Computed properties of Ag5HCl4 (I4/mmm)

Ag5HCl4 was modelled from Na5HCl4 (I4/mmm; itself a constructed crystal) by replacing Na by Ag.

How was it computed?
VASP relaxed the cell in PBEsol, with PBE PAW potentials (H, Cl, Ag), a 520 eV cutoff, Gaussian smearing of 0.02 eV. A copy was also relaxed with the machine-learned potential PET-MAD-S 1.6 and r2SCAN (VASP).

Computing times, on virtual CPUs of a shared Intel Xeon server
Method | k-points | One run
PBEsol (VASP) | 6×6×6 | 2 min on 1 CPU
r2SCAN (VASP) | 6×6×6 | 4.2 min on 1 CPU
PET-MAD-S 1.6 | n/a | under 1 s on 1 CPU
One run is the wall time to compute the 10-atom cell from scratch, at fixed geometry with those k-points, plus any analysis of its bands, orbitals and charges, which differs between methods.

A machine-learned potential finds that this structure, once disturbed, distorts and gains at least 63 meV per atom.

Where are the atoms?
The crystal is tetragonal (I4/mmm). Its primitive cell in POSCAR format:
Ag5HCl4
1.0
0 -3.6786 0
-3.6786 0 0
1.8393 -1.8393 -13.7519
H Ag Cl
1 5 4
Direct
0.5 0.5 0
0 0 0
0.2012 0.7988 0.5977
0.7988 0.2012 0.4023
0.4372 0.5628 0.1256
0.5628 0.4372 0.8744
0.0979 0.9021 0.8043
0.9021 0.0979 0.1957
0.3039 0.6961 0.3922
0.6961 0.3039 0.6078

What does the calculation predict?
Property | Method and value
Band gap (eV) | PBEsol gives 0.00, r2SCAN gives 0.77
Formation energy (eV/atom) | PBEsol gives −0.246, PET-MAD-S 1.6 gives −0.408, r2SCAN gives −0.397
Volume per atom (Å³) | PBEsol gives 18.61, PET-MAD-S 1.6 gives 19.39, r2SCAN gives 19.48
Bulk modulus (GPa) | PBEsol gives 42

It has no band gap in PBEsol. TM in the program VASP has no result, as its relaxation didn't settle in 14 steps.

What is known of its stability?
At 0 K, PBEsol finds it unstable, with imaginary vibration at the zone centre (down to 421i cm⁻¹).